Relaxed structures from a DFT study of cyclo[CH2CH2CH2CH2CHCH] adsorbed on Ru(10-15)

They can include metastable forms and reference structures, such as a clean host or a free molecule. Learned potentials proposed many of the starting structures, and made any amorphous part.

A slab (C6H10Ru80), relaxed in rev-vdW-DF2 with the first 40 atoms held:
96
Lattice="12.5651 0 0 -1.1695 10.7792 0 0 0 25" pbc="T T F"
Ru 6.883 0.747 6
Ru 6.591 3.442 6
Ru 6.299 6.136 6
Ru 6.006 8.831 6
Ru 0.308 0.034 6.134
Ru 0.016 2.728 6.134
Ru -0.276 5.423 6.134
Ru -0.569 8.118 6.134
Ru 4.544 1.856 6.803
Ru 4.252 4.551 6.803
Ru 3.96 7.246 6.803
Ru 3.667 9.941 6.803
Ru 10.535 1.143 6.937
Ru 10.242 3.838 6.937
Ru 9.95 6.533 6.937
Ru 9.657 9.227 6.937
Ru 2.498 0.271 7.607
Ru 2.205 2.966 7.607
Ru 1.913 5.661 7.607
Ru 1.621 8.355 7.607
Ru 8.196 2.252 7.741
Ru 7.903 4.947 7.741
Ru 7.611 7.642 7.741
Ru 7.318 10.337 7.741
Ru 0.159 1.381 8.411
Ru -0.134 4.075 8.411
Ru -0.426 6.77 8.411
Ru -0.718 9.465 8.411
Ru 6.149 0.667 8.544
Ru 5.857 3.362 8.544
Ru 5.564 6.057 8.544
Ru 5.272 8.752 8.544
Ru 10.385 2.49 9.214
Ru 10.092 5.185 9.214
Ru 9.8 7.88 9.214
Ru 9.508 10.574 9.214
Ru 3.81 1.777 9.348
Ru 3.518 4.471 9.348
Ru 3.225 7.166 9.348
Ru 2.933 9.861 9.348
Ru 8.349 0.908 10.009
Ru 8.054 3.601 10.012
Ru 7.758 6.295 10.013
Ru 7.472 8.993 10.013
Ru 1.77 0.191 10.114
Ru 1.475 2.885 10.112
Ru 1.176 5.58 10.107
Ru 0.889 8.279 10.11
Ru 6 2.017 10.794
Ru 5.708 4.709 10.793
Ru 5.412 7.412 10.784
Ru 5.126 10.098 10.791
Ru 11.97 1.3 10.934
Ru 11.675 3.992 10.933
Ru 11.382 6.687 10.934
Ru 11.092 9.384 10.935
Ru 3.326 5.804 11.603
Ru 3.058 8.498 11.649
Ru 3.93 0.425 11.664
Ru 9.628 2.409 11.744
Ru 3.638 3.123 11.652
Ru 9.332 5.105 11.743
Ru 9.037 7.795 11.743
Ru 8.751 10.492 11.746
Ru 1.582 1.533 12.326
Ru 1.282 4.226 12.321
Ru 0.992 6.924 12.315
Ru 0.699 9.617 12.327
Ru 7.552 0.827 12.469
Ru 7.256 3.522 12.473
Ru 6.986 6.213 12.455
Ru 6.687 8.919 12.466
Ru 11.887 2.653 13.078
Ru 11.598 5.349 13.08
Ru 11.305 8.04 13.08
Ru 11.012 10.737 13.079
Ru 5.327 1.944 13.231
Ru 4.451 10.041 13.229
Ru 5.006 4.619 13.258
Ru 4.701 7.333 13.28
H 2.473 5.925 14.791
C 4.62 6.053 15.09
H 5.318 5.154 15.19
C 5.302 7.305 15.345
H 6.397 7.26 15.382
H 2.677 8.478 15.387
C 3.202 5.819 15.617
H 4.959 9.379 15.84
H 3.109 4.773 15.953
C 4.681 8.374 16.22
C 3.164 8.229 16.35
C 2.816 6.793 16.738
H 1.738 6.692 16.943
H 2.78 8.943 17.095
H 5.138 8.306 17.228
H 3.349 6.527 17.669

A slab (C6H10Ru80), relaxed in rev-vdW-DF2 with the first 40 atoms held:
96
Lattice="12.5651 0 0 -1.1695 10.7792 0 0 0 25" pbc="T T F"
Ru 6.883 0.747 6
Ru 6.591 3.442 6
Ru 6.299 6.136 6
Ru 6.006 8.831 6
Ru 0.308 0.034 6.134
Ru 0.016 2.728 6.134
Ru -0.276 5.423 6.134
Ru -0.569 8.118 6.134
Ru 4.544 1.856 6.803
Ru 4.252 4.551 6.803
Ru 3.96 7.246 6.803
Ru 3.667 9.941 6.803
Ru 10.535 1.143 6.937
Ru 10.242 3.838 6.937
Ru 9.95 6.533 6.937
Ru 9.657 9.227 6.937
Ru 2.498 0.271 7.607
Ru 2.205 2.966 7.607
Ru 1.913 5.661 7.607
Ru 1.621 8.355 7.607
Ru 8.196 2.252 7.741
Ru 7.903 4.947 7.741
Ru 7.611 7.642 7.741
Ru 7.318 10.337 7.741
Ru 0.159 1.381 8.411
Ru -0.134 4.075 8.411
Ru -0.426 6.77 8.411
Ru -0.718 9.465 8.411
Ru 6.149 0.667 8.544
Ru 5.857 3.362 8.544
Ru 5.564 6.057 8.544
Ru 5.272 8.752 8.544
Ru 10.385 2.49 9.214
Ru 10.092 5.185 9.214
Ru 9.8 7.88 9.214
Ru 9.508 10.574 9.214
Ru 3.81 1.777 9.348
Ru 3.518 4.471 9.348
Ru 3.225 7.166 9.348
Ru 2.933 9.861 9.348
Ru 8.347 0.903 10.008
Ru 8.055 3.601 10.007
Ru 7.76 6.299 10.006
Ru 7.472 8.991 10.011
Ru 1.765 0.193 10.117
Ru 1.477 2.887 10.119
Ru 1.179 5.582 10.113
Ru 0.891 8.277 10.119
Ru 6.003 2.015 10.794
Ru 5.71 4.71 10.795
Ru 5.42 7.406 10.794
Ru 5.125 10.101 10.795
Ru 11.97 1.296 10.945
Ru 11.686 3.991 10.936
Ru 11.387 6.688 10.929
Ru 11.089 9.383 10.956
Ru 3.923 0.425 11.646
Ru 3.634 3.119 11.647
Ru 3.342 5.814 11.648
Ru 3.049 8.512 11.646
Ru 9.622 2.406 11.725
Ru 9.331 5.1 11.713
Ru 9.046 7.791 11.738
Ru 8.749 10.496 11.744
Ru 1.574 1.534 12.328
Ru 1.32 4.228 12.308
Ru 1.014 6.944 12.313
Ru 0.701 9.617 12.325
Ru 7.549 0.823 12.471
Ru 7.252 3.514 12.47
Ru 6.964 6.21 12.471
Ru 6.672 8.905 12.472
Ru 11.882 2.663 13.11
Ru 11.593 5.318 13.117
Ru 11.31 8.039 13.099
Ru 11.009 10.746 13.097
Ru 5.32 1.94 13.23
Ru 5.031 4.637 13.231
Ru 4.736 7.331 13.23
Ru 4.443 10.025 13.232
H 9.287 3.378 14.862
H 9.021 5.827 14.876
C 11.322 4.123 14.963
H 11.948 3.171 15.066
H 11.186 7.316 15.072
C -0.457 5.308 15.204
H 0.623 5.191 15.332
C 9.924 3.975 15.538
C 9.275 5.327 15.832
C 11.486 6.532 15.849
H 8.324 5.172 16.365
H 10.006 3.398 16.481
H -0.327 7.056 16.459
C 10.212 6.223 16.639
H 9.712 7.163 16.92
H 10.495 5.712 17.577

A slab (C6H10Ru80), relaxed in rev-vdW-DF2 with the first 40 atoms held:
96
Lattice="12.5651 0 0 -1.1695 10.7792 0 0 0 25" pbc="T T F"
Ru 6.883 0.747 6
Ru 6.591 3.442 6
Ru 6.299 6.136 6
Ru 6.006 8.831 6
Ru 0.308 0.034 6.134
Ru 0.016 2.728 6.134
Ru -0.276 5.423 6.134
Ru -0.569 8.118 6.134
Ru 4.544 1.856 6.803
Ru 4.252 4.551 6.803
Ru 3.96 7.246 6.803
Ru 3.667 9.941 6.803
Ru 10.535 1.143 6.937
Ru 10.242 3.838 6.937
Ru 9.95 6.533 6.937
Ru 9.657 9.227 6.937
Ru 2.498 0.271 7.607
Ru 2.205 2.966 7.607
Ru 1.913 5.661 7.607
Ru 1.621 8.355 7.607
Ru 8.196 2.252 7.741
Ru 7.903 4.947 7.741
Ru 7.611 7.642 7.741
Ru 7.318 10.337 7.741
Ru 0.159 1.381 8.411
Ru -0.134 4.075 8.411
Ru -0.426 6.77 8.411
Ru -0.718 9.465 8.411
Ru 6.149 0.667 8.544
Ru 5.857 3.362 8.544
Ru 5.564 6.057 8.544
Ru 5.272 8.752 8.544
Ru 10.385 2.49 9.214
Ru 10.092 5.185 9.214
Ru 9.8 7.88 9.214
Ru 9.508 10.574 9.214
Ru 3.81 1.777 9.348
Ru 3.518 4.471 9.348
Ru 3.225 7.166 9.348
Ru 2.933 9.861 9.348
Ru 8.346 0.906 10.013
Ru 8.051 3.6 10.012
Ru 7.765 6.299 10.014
Ru 7.471 8.993 10.011
Ru 1.767 0.19 10.111
Ru 1.469 2.885 10.109
Ru 1.181 5.584 10.11
Ru 0.894 8.276 10.115
Ru 5.998 2.014 10.794
Ru 5.704 4.718 10.783
Ru 5.421 7.405 10.788
Ru 5.123 10.101 10.794
Ru 11.969 1.297 10.933
Ru 11.675 3.993 10.934
Ru 11.385 6.689 10.934
Ru 11.093 9.384 10.934
Ru 3.617 3.109 11.604
Ru 3.349 5.804 11.643
Ru 3.931 0.428 11.653
Ru 9.624 2.409 11.744
Ru 9.331 5.101 11.743
Ru 9.043 7.799 11.746
Ru 3.054 8.506 11.665
Ru 8.75 10.493 11.744
Ru 1.575 1.532 12.322
Ru 1.284 4.226 12.316
Ru 0.993 6.923 12.327
Ru 0.706 9.618 12.326
Ru 7.545 0.829 12.474
Ru 7.282 3.52 12.452
Ru 6.983 6.226 12.463
Ru 6.674 8.911 12.47
Ru 11.889 2.653 13.079
Ru 11.596 5.347 13.08
Ru 11.305 8.042 13.079
Ru 11.01 10.738 13.078
Ru 4.735 7.338 13.237
Ru 4.447 10.029 13.231
Ru 5.299 1.928 13.262
Ru 4.997 4.638 13.272
H 2.994 2.473 15.043
H 2.603 4.932 14.967
C 4.965 3.388 15.107
H 5.671 2.501 15.202
C 5.636 4.654 15.321
H 6.73 4.625 15.366
H 4.779 6.662 15.422
C 3.585 3.14 15.694
C 2.836 4.451 15.939
C 4.986 5.786 16.102
H 1.868 4.241 16.421
H 3.711 2.606 16.656
C 3.677 5.394 16.797
H 5.711 6.191 16.828
H 3.109 6.301 17.057
H 3.919 4.886 17.748

A slab (C6H10Ru80), relaxed in rev-vdW-DF2 with the first 40 atoms held:
96
Lattice="12.5651 0 0 -1.1695 10.7792 0 0 0 25" pbc="T T F"
Ru 6.883 0.747 6
Ru 6.591 3.442 6
Ru 6.299 6.136 6
Ru 6.006 8.831 6
Ru 0.308 0.034 6.134
Ru 0.016 2.728 6.134
Ru -0.276 5.423 6.134
Ru -0.569 8.118 6.134
Ru 4.544 1.856 6.803
Ru 4.252 4.551 6.803
Ru 3.96 7.246 6.803
Ru 3.667 9.941 6.803
Ru 10.535 1.143 6.937
Ru 10.242 3.838 6.937
Ru 9.95 6.533 6.937
Ru 9.657 9.227 6.937
Ru 2.498 0.271 7.607
Ru 2.205 2.966 7.607
Ru 1.913 5.661 7.607
Ru 1.621 8.355 7.607
Ru 8.196 2.252 7.741
Ru 7.903 4.947 7.741
Ru 7.611 7.642 7.741
Ru 7.318 10.337 7.741
Ru 0.159 1.381 8.411
Ru -0.134 4.075 8.411
Ru -0.426 6.77 8.411
Ru -0.718 9.465 8.411
Ru 6.149 0.667 8.544
Ru 5.857 3.362 8.544
Ru 5.564 6.057 8.544
Ru 5.272 8.752 8.544
Ru 10.385 2.49 9.214
Ru 10.092 5.185 9.214
Ru 9.8 7.88 9.214
Ru 9.508 10.574 9.214
Ru 3.81 1.777 9.348
Ru 3.518 4.471 9.348
Ru 3.225 7.166 9.348
Ru 2.933 9.861 9.348
Ru 8.345 0.906 10.004
Ru 8.053 3.604 10.006
Ru 7.769 6.296 10.01
Ru 7.468 8.986 10.004
Ru 1.762 0.191 10.121
Ru 1.469 2.885 10.12
Ru 1.187 5.576 10.113
Ru 0.893 8.281 10.115
Ru 5.999 2.015 10.793
Ru 5.713 4.71 10.792
Ru 5.421 7.406 10.794
Ru 5.125 10.098 10.792
Ru 11.679 3.992 10.941
Ru 11.382 6.687 10.934
Ru 11.093 9.39 10.948
Ru 11.981 1.298 10.966
Ru 3.926 0.428 11.649
Ru 3.633 3.118 11.648
Ru 3.348 5.818 11.64
Ru 3.055 8.508 11.64
Ru 9.618 2.411 11.714
Ru 9.338 5.093 11.746
Ru 9.043 7.806 11.744
Ru 8.74 10.484 11.713
Ru 1.609 1.539 12.32
Ru 1.309 4.253 12.324
Ru 1.005 6.922 12.314
Ru 0.729 9.597 12.327
Ru 7.544 0.821 12.466
Ru 7.257 3.514 12.47
Ru 6.963 6.209 12.472
Ru 6.671 8.905 12.47
Ru 11.611 5.393 13.075
Ru 11.326 7.992 13.072
Ru 5.325 1.943 13.232
Ru 11.879 2.649 13.154
Ru 5.026 4.636 13.228
Ru 4.74 7.33 13.232
Ru 4.443 10.025 13.228
Ru 10.997 10.743 13.153
H 0.014 3.401 14.751
H -0.764 10.114 14.784
C 11.016 0.396 14.91
C 10.988 1.846 14.949
H 8.875 10.676 14.854
H 9.993 2.305 14.992
H 1.476 1.67 15.256
C 12.117 2.629 15.541
C 10.966 10.437 15.568
H 10.626 9.461 15.945
C 0.75 1.829 16.074
H 11.731 3.367 16.263
C 0.332 0.468 16.622
H 1.271 2.417 16.845
H 0.048 10.691 16.965
H 12.228 0.594 17.492

A slab (C6H10Ru80), relaxed in rev-vdW-DF2 with the first 40 atoms held:
96
Lattice="12.5651 0 0 -1.1695 10.7792 0 0 0 25" pbc="T T F"
Ru 6.883 0.747 6
Ru 6.591 3.442 6
Ru 6.299 6.136 6
Ru 6.006 8.831 6
Ru 0.308 0.034 6.134
Ru 0.016 2.728 6.134
Ru -0.276 5.423 6.134
Ru -0.569 8.118 6.134
Ru 4.544 1.856 6.803
Ru 4.252 4.551 6.803
Ru 3.96 7.246 6.803
Ru 3.667 9.941 6.803
Ru 10.535 1.143 6.937
Ru 10.242 3.838 6.937
Ru 9.95 6.533 6.937
Ru 9.657 9.227 6.937
Ru 2.498 0.271 7.607
Ru 2.205 2.966 7.607
Ru 1.913 5.661 7.607
Ru 1.621 8.355 7.607
Ru 8.196 2.252 7.741
Ru 7.903 4.947 7.741
Ru 7.611 7.642 7.741
Ru 7.318 10.337 7.741
Ru 0.159 1.381 8.411
Ru -0.134 4.075 8.411
Ru -0.426 6.77 8.411
Ru -0.718 9.465 8.411
Ru 6.149 0.667 8.544
Ru 5.857 3.362 8.544
Ru 5.564 6.057 8.544
Ru 5.272 8.752 8.544
Ru 10.385 2.49 9.214
Ru 10.092 5.185 9.214
Ru 9.8 7.88 9.214
Ru 9.508 10.574 9.214
Ru 3.81 1.777 9.348
Ru 3.518 4.471 9.348
Ru 3.225 7.166 9.348
Ru 2.933 9.861 9.348
Ru 8.345 0.906 10.014
Ru 8.052 3.601 10.018
Ru 7.76 6.297 10.014
Ru 7.472 8.99 10.006
Ru 1.767 0.19 10.112
Ru 1.471 2.885 10.11
Ru 1.183 5.583 10.111
Ru 0.891 8.275 10.113
Ru 6.001 2.018 10.791
Ru 5.711 4.715 10.76
Ru 5.418 7.4 10.785
Ru 5.119 10.104 10.788
Ru 11.967 1.297 10.934
Ru 11.674 3.993 10.934
Ru 11.383 6.688 10.934
Ru 11.092 9.383 10.933
Ru 3.925 0.428 11.645
Ru 3.631 3.118 11.63
Ru 3.353 5.798 11.649
Ru 9.623 2.409 11.745
Ru 9.331 5.101 11.746
Ru 9.043 7.795 11.745
Ru 3.047 8.514 11.658
Ru 8.75 10.493 11.746
Ru 1.573 1.528 12.325
Ru 1.289 4.226 12.318
Ru 0.989 6.921 12.326
Ru 0.703 9.618 12.325
Ru 7.559 0.809 12.46
Ru 7.259 3.53 12.463
Ru 6.966 6.218 12.472
Ru 6.668 8.911 12.465
Ru 11.888 2.655 13.079
Ru 11.595 5.345 13.08
Ru 11.303 8.041 13.079
Ru 11.008 10.737 13.078
Ru 4.736 7.347 13.216
Ru 4.444 10.007 13.217
Ru 5.292 1.921 13.287
Ru 4.975 4.651 13.287
H 6.19 1.506 14.91
H 7.785 3.375 15.019
C 4.871 3.358 15.194
H 3.847 2.974 15.292
H 6.947 5.799 15.338
C 5.022 4.78 15.427
C 5.95 2.396 15.632
H 4.088 5.295 15.685
C 7.286 3.055 15.96
C 6.276 5.345 16.091
H 7.957 2.317 16.426
H 5.566 1.815 16.491
H 5.981 6.167 16.764
C 7.067 4.276 16.851
H 8.034 4.688 17.177
H 6.519 3.972 17.762
